Relaxed structures: amorphous Si59B24Zr17 oxide

A learned potential made each cell by melting and quenching, and DFT then relaxed it at 0 K.

A cell of the glass, with its volume free (B8O64Si20Zr6), relaxed in r2SCAN+rVV10:
98
Lattice="11.2559 0 0 0 11.2559 0 0 0 11.2559" pbc="T T T"
O 5.231 2.433 0.084
Si 8.28 3.936 0.213
O 8.857 9.35 0.197
O 10.574 0.764 0.341
B 11.193 1.935 0.546
O 3.928 6.072 0.632
O 8.351 2.299 0.675
O 6.824 4.402 0.742
O 9.507 4.652 0.877
Zr 0.269 4.872 0.948
Si 8.152 8.141 1.07
O 2.225 4.513 1.215
Si 5.665 3.408 1.307
B 3.487 4.935 1.265
O 0.24 6.727 1.631
O 7.675 0.143 1.678
O 0.06 2.604 1.723
O 6.802 8.806 1.667
O 4.445 4.194 1.95
Si 7.791 1.728 2.112
O 9.076 7.651 2.285
O 6.351 2.416 2.41
Si 6.798 10.204 2.456
Si 10.664 7.629 2.647
O 5.262 10.66 2.564
O 11.207 9.154 2.684
O 8.66 2.007 3.449
O 11.104 4.458 3.481
O 11.121 0.381 3.614
Zr 11.232 2.345 3.747
O 3.222 10.803 3.736
B 4.58 11.084 3.678
O 7.581 10.053 3.847
Si 0.003 10.091 4.006
O 10.786 7.02 4.151
Si 11.23 5.563 4.646
O 5.246 0.438 4.672
O 1.705 2.436 4.715
O 1.376 9.776 4.821
B 2.653 10.199 4.819
O 10.001 9.646 4.948
O 1.485 5.553 5.235
Si 8.457 9.983 5.2
Zr 8.044 2.02 5.47
O 10.13 2.67 5.561
O 8.38 0.202 5.9
B 2.013 1.749 5.852
O 10.238 5.216 5.932
O 3.47 10.025 5.95
O 7.758 8.906 6.166
O 1.013 0.917 6.345
O 6.304 2.269 6.271
O 2.702 7.571 6.336
O 3.212 1.752 6.503
Zr 4.997 0.866 6.609
Si 2.126 6.096 6.607
Si 10.016 3.84 6.689
O 5.241 8.154 6.732
Si 3.712 8.684 6.876
O 3.332 5.144 7.147
O 8.454 3.383 7.199
Si 6.531 9.025 7.232
O 5.976 10.53 7.38
B 0.927 0.408 7.605
O 0.966 6.092 7.728
O 0.776 10.325 7.794
O 10.551 3.579 8.207
O 3.418 9.124 8.38
O 7.154 8.481 8.618
O 0.941 1.244 8.687
Si 3.302 4.683 8.698
Si 9.075 2.988 8.757
O 9.847 6.738 8.754
O 1.957 3.787 8.867
O 5.172 1.12 9.071
O 4.529 3.686 9.097
Si 0.183 6.545 9.066
O 9.069 1.456 9.156
O 0.693 8.072 9.343
Si 0.544 9.672 9.279
O 10.186 9.966 9.548
Si 1.54 2.418 9.595
O 3.333 6.043 9.58
Zr 8.783 8.138 9.617
O 8.35 3.915 9.845
B 5.632 11.213 9.837
Si 4.449 2.306 9.948
Si 3.331 9.456 9.958
O 1.846 10.139 10.194
O 6.923 11.125 10.188
O 2.922 1.881 10.268
O 0.41 5.612 10.342
O 4.617 10.398 10.288
Zr 8.91 0.1 10.703
O 0.435 2.735 10.751
B 3.561 6.732 10.756
O 3.482 8.091 10.803
O 7.983 7.082 11.12

A cell of the glass, with its volume free (B8O64Si20Zr6), relaxed in r2SCAN+rVV10:
98
Lattice="10.917 0 0 0 10.917 0 0 0 10.917" pbc="T T T"
Si 6.689 2.236 0.285
O 8.238 2.658 0.533
O 9.609 0.177 0.697
O 8.835 8.569 0.789
O 3.104 9.73 0.817
O 1.039 0.731 1
O 3.616 3.544 0.964
B 10.633 0.983 1.08
O 10.459 5.957 1.293
B 9.191 3.022 1.41
Zr 2.045 2.467 1.497
O 6.016 1.706 1.625
O 10.326 2.256 1.583
B 7.95 8.413 1.827
O 6.964 9.347 2.041
O 9.103 4.18 2.134
B 9.904 5.259 2.335
O 8.042 7.297 2.642
O 3.241 1.238 2.701
O 1.359 3.824 2.736
Zr 2.955 10.071 2.673
B 6.091 9.37 3.122
O 5.067 10.265 3.136
O 1.047 9.744 3.238
Zr 5.352 1.492 3.443
O 3.495 8.252 3.419
O 10.145 5.651 3.651
O 6.257 5.75 3.725
O 9.561 10.812 3.734
O 5.643 3.446 3.764
O 2.598 5.826 3.972
Si 7.132 7.076 3.987
Si 2.005 4.348 4.093
Si 10.678 9.7 4.149
O 6.296 8.456 4.156
O 7.052 0.783 4.259
B 6.169 4.506 4.34
O 9.863 8.34 4.476
O 3.108 3.313 4.631
Si 3.126 7.243 4.561
Si 8.481 0.436 4.857
Si 10.463 5.238 5.161
O 1.556 1.207 5.287
O 0.837 4.294 5.255
O 4.278 1.116 5.43
O 9.2 1.753 5.484
O 7.92 6.765 5.485
O 1.911 7.883 5.472
Si 2.939 2.017 5.559
O 6.702 4.4 5.625
O 4.267 6.895 5.694
O 0.179 9.968 5.784
O 9.258 4.492 5.985
O 8.399 10.163 6.023
O 10.775 6.497 6.177
Si 7.835 5.278 6.301
Zr 9.399 8.548 6.43
Si 1.201 0.136 6.505
Si 1.252 7.167 6.742
O 4.384 4.599 6.951
O 2.587 10.459 7.018
O 2.839 2.482 7.148
Si 3.974 6.145 7.102
Zr 9.771 2.272 7.258
O 2.349 6.207 7.421
Zr 4.48 0.355 7.58
O 0.239 0.91 7.567
O 0.531 8.163 7.825
Si 4.071 3.313 7.876
O 7.72 5.327 7.902
O 6.312 10.575 7.88
O 5.202 2.189 7.959
O 8.763 7.642 8.116
O 8.337 1.477 8.244
O 4.805 6.842 8.272
O 10.845 3.723 8.422
Si 7.373 0.326 8.908
Si 8.17 6.454 9.027
O 3.632 3.868 9.314
O 3.865 10.734 9.394
B 0.58 3.522 9.492
Si 0.803 8.206 9.483
O 8.34 10.081 9.519
O 2.363 8.511 9.571
Si 5.267 6.981 9.827
O 6.872 6.872 9.873
O 6.624 1.031 10.14
O 9.197 5.848 10.14
O 10.757 9.337 10.06
O 0.44 6.808 10.205
Si 3.556 9.411 10.237
O 4.859 8.444 10.326
O 1.136 3.306 10.585
O 5.939 3.556 10.613
Si 4.456 4.198 10.692
O 4.605 5.819 10.74
Si 9.352 9.776 10.732
B 10.302 6.213 10.873

A cell of the glass, with its volume free (B8O64Si20Zr6), relaxed in r2SCAN+rVV10:
98
Lattice="11.1678 0 0 0 11.1678 0 0 0 11.1678" pbc="T T T"
O 10.199 7.055 0.198
O 6.831 0.153 0.322
O 4.365 3.124 0.449
Si 10.455 1.358 0.552
Zr 8.33 6.909 0.74
O 0.238 0.077 0.952
B 5.299 8.192 1.038
O 8.975 1.314 1.137
O 1.14 5.882 1.08
O 3.886 5.582 1.183
B 1.543 0.057 1.35
O 11.136 2.647 1.315
O 6.123 7.18 1.419
Si 7.504 0.847 1.625
O 2.185 1.291 1.617
O 2.23 10.075 1.56
Si 2.382 5.377 1.883
O 4.583 0.056 2.015
O 4.346 8.507 2.02
O 6.517 2.03 2.073
Zr 4.547 2.06 2.198
O 2.251 3.791 2.156
Si 1.263 2.511 2.255
Si 3.65 9.984 2.374
O 8.528 7.15 2.674
O 7.699 10.951 2.808
Zr 4.881 6.335 3.088
O 2.641 6.241 3.208
O 5.217 4.318 3.283
B 7.56 7.511 3.587
O 1.053 2.177 3.817
O 9.895 9.775 3.76
O 3.668 2.021 4.019
O 6.607 6.609 3.965
O 3.435 9.864 3.968
Si 8.327 10.121 4.029
O 7.464 8.761 4.116
O 7.138 3.341 4.348
B 5.993 4.056 4.42
O 1.205 9.313 4.52
Si 2.338 2.429 4.848
B 2.505 9.487 4.89
O 0.05 6.04 5.126
O 4.196 6.374 5.079
Si 10.865 9.581 5.075
O 2.341 3.99 5.224
O 9.346 2.126 5.346
Zr 1.935 5.882 5.251
O 8.249 10.926 5.452
Si 8.212 3.276 5.596
O 5.621 4.549 5.667
O 8.852 4.708 5.81
O 10.843 11.055 5.805
B 4.992 5.716 5.981
O 10.289 8.431 6.018
Si 9.448 0.679 6.091
O 2.904 9.178 6.15
O 2.152 1.599 6.226
Zr 9.592 6.518 6.302
O 7.684 7.193 6.587
O 5.557 8.817 6.708
O 7.359 2.684 6.851
O 2.209 6.191 7.183
O 5.19 6.275 7.231
Si 4.128 9.417 7.205
Si 6.318 7.505 7.305
O 4.279 11.007 7.418
B 1.696 1.761 7.509
O 9.378 0.901 7.712
O 0.443 2.208 7.787
O 4.957 2.367 7.906
Si 6.514 2.739 8.186
O 9.871 6.03 8.208
Si 4.096 1.082 8.427
O 3.702 8.591 8.529
O 2.532 1.477 8.563
Si 10.234 1.953 8.598
O 9.472 3.389 8.698
Zr 3.02 6.743 8.805
O 6.678 4.204 8.879
O 6.493 7.591 8.934
O 6.677 10.2 9.21
O 7.064 1.677 9.304
Si 9.709 4.87 9.276
O 3.855 5.179 9.799
O 4.718 0.658 9.876
O 1.415 7.033 9.94
Si 6.326 0.412 9.999
B 7.035 4.765 10.04
Si 6.609 8.796 9.993
O 10.462 1.443 10.114
O 10.994 4.875 10.252
O 8.351 5.215 10.283
Si 0.366 6.289 10.893
O 7.885 8.517 10.937
O 5.301 8.801 11.002
Si 4.557 4.624 11.117
O 6.184 4.991 11.084

A cell of the glass, with its volume free (B8O64Si20Zr6), relaxed in r2SCAN+rVV10:
98
Lattice="11.0305 0 0 0 11.0305 0 0 0 11.0305" pbc="T T T"
O 2.712 1.556 0.037
O 7.881 10.34 0.007
O 0.289 6.788 0.249
Si 6.004 6.187 0.345
B 6.596 10.539 0.476
O 10.338 10.064 0.714
O 2.817 6.703 0.836
O 1.647 10.63 0.838
B 2.547 0.678 1.036
O 2.68 4.052 1.088
B 0.361 10.834 1.142
O 5.013 5.27 1.216
B 10.315 1.895 1.253
O 6.708 7.293 1.319
Si 3.411 5.376 1.585
O 10.121 3.144 1.686
Si 10.783 7.022 1.749
O 9.32 7.706 1.797
O 0.03 0.965 1.876
O 6.559 10.542 1.854
Zr 8.645 9.533 1.951
O 3.173 0.783 2.244
O 10.705 5.583 2.492
O 0.746 8.063 2.526
Si 9.93 4.222 2.873
Si 6.418 7.406 2.923
O 8.339 4.435 3.024
O 4.833 7.751 3.066
O 3.308 5.599 3.196
O 7.216 8.695 3.48
O 6.814 6.08 3.705
O 9.126 10.376 3.671
Si 2.91 0.337 3.79
B 7.307 4.818 3.831
O 1.707 10.233 3.814
Si 1.306 8.682 3.901
Si 3.796 6.918 4.005
Zr 6.214 10.581 3.969
O 6.708 1.43 4.092
O 10.527 3.605 4.231
O 4.309 10.609 4.239
O 2.533 7.807 4.433
O 2.59 1.593 4.723
O 6.74 4.006 4.76
O 0.097 8.479 5.012
Si 6.447 2.5 5.293
O 4.623 6.593 5.324
O 10.595 5.858 5.485
Zr 9.365 9.939 5.648
Si 10.856 4.248 5.682
O 4.986 2.326 5.902
O 7.169 10.348 5.895
Si 10.595 7.324 6.12
O 1.277 3.826 6.163
Zr 3.039 2.848 6.282
O 10.96 10.927 6.3
O 7.592 2.167 6.448
O 9.174 8.064 6.356
O 9.722 3.757 6.731
O 3.83 4.612 6.799
Si 4.244 6.133 6.821
B 7.296 10.676 7.25
O 2.105 1.035 7.432
O 3.077 7.108 7.354
O 0.479 7.319 7.436
O 1.912 9.475 7.411
Si 8.507 3.013 7.454
Si 1.012 10.813 7.488
O 5.567 6.5 7.708
O 8.588 10.554 7.7
Si 1.878 7.951 7.973
O 6.293 0.034 8.09
O 7.629 4.099 8.29
B 3.108 1.231 8.403
O 3.383 2.561 8.534
O 9.205 2.032 8.602
O 4.875 8.953 8.625
O 3.779 0.202 8.901
Si 5.722 7.604 8.859
O 0.251 10.917 8.914
O 8.864 6.36 8.962
O 7.257 8.111 9.009
B 8.566 7.684 9.09
Si 5.161 10.467 9.085
O 9.522 8.594 9.389
Si 8.212 4.998 9.514
O 0.577 2.85 9.637
O 1.936 7.934 9.588
Zr 9.52 10.513 9.659
Si 10.047 2.724 9.832
O 2.029 5.312 9.78
Zr 2.376 3.375 10.239
O 9.39 4.136 10.204
O 5.184 6.982 10.246
O 7.108 5.271 10.648
Si 1.771 6.676 10.604
O 5.534 10.619 10.668
O 9.78 1.579 11.001

A cell of the glass, with its volume free (B8O64Si21Zr5), relaxed in r2SCAN+rVV10:
98
Lattice="11.2436 0 0 0 11.2436 0 0 0 11.2436" pbc="T T T"
O 2.728 5.899 0.033
Si 10.352 6.158 0.146
O 5.939 0.5 0.278
O 2.387 9.623 0.327
O 2.252 3.335 0.369
Si 8.546 3.855 0.429
O 8.931 5.435 0.394
O 4.138 7.536 0.823
Zr 4.141 10.687 0.832
B 3.331 6.521 1.135
O 3.261 1.088 1.229
O 8.059 10.543 1.314
O 10.871 6.924 1.458
Si 2.572 2.472 1.688
O 8.601 3.286 1.938
O 2.915 6.241 2.436
O 1.238 2.216 2.568
O 3.662 3.268 2.571
O 4.564 9.98 2.587
O 0.701 4.541 2.713
Si 7.912 10.396 2.925
B 0.418 3.244 2.989
Zr 0.701 6.539 3.052
O 6.913 9.159 3.283
Si 9.069 3.543 3.455
O 9.404 10.159 3.466
O 7.236 0.479 3.568
O 0.37 8.519 3.578
O 10.529 2.894 3.681
O 4.753 7.581 3.7
Si 5.349 9.086 3.688
O 9.014 5.122 3.751
Si 3.791 6.334 3.899
O 9.174 7.648 3.998
Si 4.252 3.376 4.068
O 5.507 2.377 4.163
O 4.587 4.976 4.195
Si 10.174 8.918 4.169
O 8.056 2.838 4.469
Si 6.922 1.705 4.56
Si 8.701 6.327 4.759
O 2.449 6.504 4.809
O 11.221 6.145 4.904
O 3.112 3.052 5.166
O 7.068 6.444 5.164
O 5.135 9.667 5.194
O 10.202 9.237 5.765
Si 1.188 6.45 5.915
O 7.028 1.261 6.131
B 2.66 2.271 6.187
O 3.047 0.957 6.29
O 8.892 6.132 6.418
B 7.499 6.276 6.484
O 4.537 7.475 6.544
O 1.127 7.899 6.592
O 1.026 10.511 6.63
Si 4.771 9.088 6.652
Si 0.147 9.169 6.833
O 5.756 3.077 6.884
O 1.335 5.323 7.013
B 6.798 2.203 7.096
O 1.808 2.75 7.128
Si 2.415 11.047 7.238
O 3.46 9.807 7.272
O 4.44 4.947 7.392
O 6.709 6.258 7.583
Si 5.08 6.405 7.655
B 5.032 3.782 7.827
O 5.931 9.304 7.774
Si 1.087 3.99 7.882
O 10.789 3.59 8.149
O 7.606 2.373 8.217
O 10.781 9.059 8.329
O 2.132 0.254 8.775
O 5.658 0.477 8.836
O 11.074 0.944 9.004
Zr 9.603 2.24 9.068
O 4.946 3.317 9.091
O 4.607 6.967 9.086
O 1.93 4.282 9.245
Si 5.832 10.156 9.15
B 1.006 0.543 9.527
O 1.551 7.813 9.494
Si 0.025 8.341 9.696
Zr 6.241 2.093 9.981
O 10.242 7.178 10.131
O 4.545 9.695 10.117
O 7.118 9.839 10.123
Zr 3.379 7.959 10.21
O 8.152 0.987 10.345
O 9.68 3.12 10.765
Si 1.755 4.615 10.799
O 1.14 0.306 10.887
O 0.097 9.445 10.89
O 0.249 5.055 11.048
O 7.091 3.541 11.061
B 1.198 10.205 11.175
Si 7.443 11.044 11.176

A cell of the glass, with its volume free (B8O64Si20Zr6), relaxed in r2SCAN+rVV10:
98
Lattice="11.4803 0 0 0 11.4803 0 0 0 11.4803" pbc="T T T"
O 11.073 9.165 0.17
O 7.717 4.186 0.447
O 4.465 7.527 0.375
Zr 4.615 3.598 0.542
O 2.652 3.399 0.575
Si 1.09 3.567 0.94
O 8.185 8.74 0.984
O 5.731 2.176 1.365
O 5.253 5.222 1.451
B 7.674 4.937 1.609
O 0.893 5.038 1.61
O 8.011 6.243 1.581
O 10.584 6.987 1.717
Si 11.19 8.506 1.656
Si 4.899 6.773 1.761
O 0.588 2.448 2.02
O 1.271 8.415 1.992
Si 7.716 7.727 2.166
O 6.108 7.663 2.405
Si 11.141 5.651 2.459
O 3.913 9.771 2.512
O 10.072 4.441 2.625
O 6.533 10.782 2.555
Zr 6.841 1.271 2.703
O 8.697 2.011 2.668
O 7.521 4.273 2.828
O 3.687 6.765 2.811
O 10.505 9.462 2.765
B 1.151 2.058 3.183
O 2.523 2.24 3.311
Si 8.913 3.508 3.27
Zr 2.716 8.376 3.256
Si 5.102 10.509 3.271
O 4.663 0.644 3.358
O 8.425 8.169 3.558
O 0.198 6.135 3.913
Si 9.539 9.276 4.065
O 0.399 1.533 4.17
Si 3.7 1.652 4.199
O 8.848 10.705 4.457
O 4.693 2.842 4.71
O 5.194 9.837 4.743
O 6.812 1.343 4.893
O 9.062 3.427 4.864
B 11.357 6.125 5.246
O 2.38 8.238 5.171
O 3.168 0.769 5.433
B 0.596 0.958 5.404
O 10.342 8.814 5.406
O 0.47 11.089 5.546
O 10.085 5.902 5.676
Si 5.858 2.385 5.768
Zr 8.22 0.044 6.135
O 0.877 6.253 6.156
O 6.808 3.573 6.275
Si 8.444 3.339 6.361
Si 5.386 9.69 6.355
O 0.87 1.749 6.499
Si 1.913 7.444 6.503
O 5.334 8.128 6.759
O 6.774 10.377 6.765
Si 3.783 0.603 6.944
O 8.682 1.86 6.95
Zr 11.274 9.814 6.917
O 5.104 1.582 6.982
B 9.672 5.704 6.972
O 4.206 10.534 7.112
O 3.161 6.705 7.206
O 9.087 4.508 7.278
O 1.197 8.535 7.438
O 9.477 10.767 7.528
B 1.254 0.995 7.61
Si 4.601 7.097 7.777
O 9.804 6.666 7.935
O 2.601 0.995 7.967
O 5.445 5.715 8.002
O 0.363 0.179 8.207
O 4.423 7.844 9.214
O 7.313 4.205 9.327
O 11.053 9.559 9.341
Si 5.944 5.071 9.413
Zr 10.098 11.313 9.476
Si 9.747 6.819 9.559
O 8.668 7.964 9.937
O 4.869 4.105 10.138
O 11.191 7.328 10.111
O 9.347 2.839 10.342
O 9.433 5.446 10.31
O 6.258 6.37 10.359
B 11.172 8.671 10.376
Si 8.46 4.186 10.474
Si 5.36 7.727 10.522
O 8.565 10.529 10.496
O 6.353 8.998 10.618
O 10.913 1.169 10.68
B 10.623 2.483 10.771
Si 7.956 9.084 10.888
O 0.042 3.428 11.188
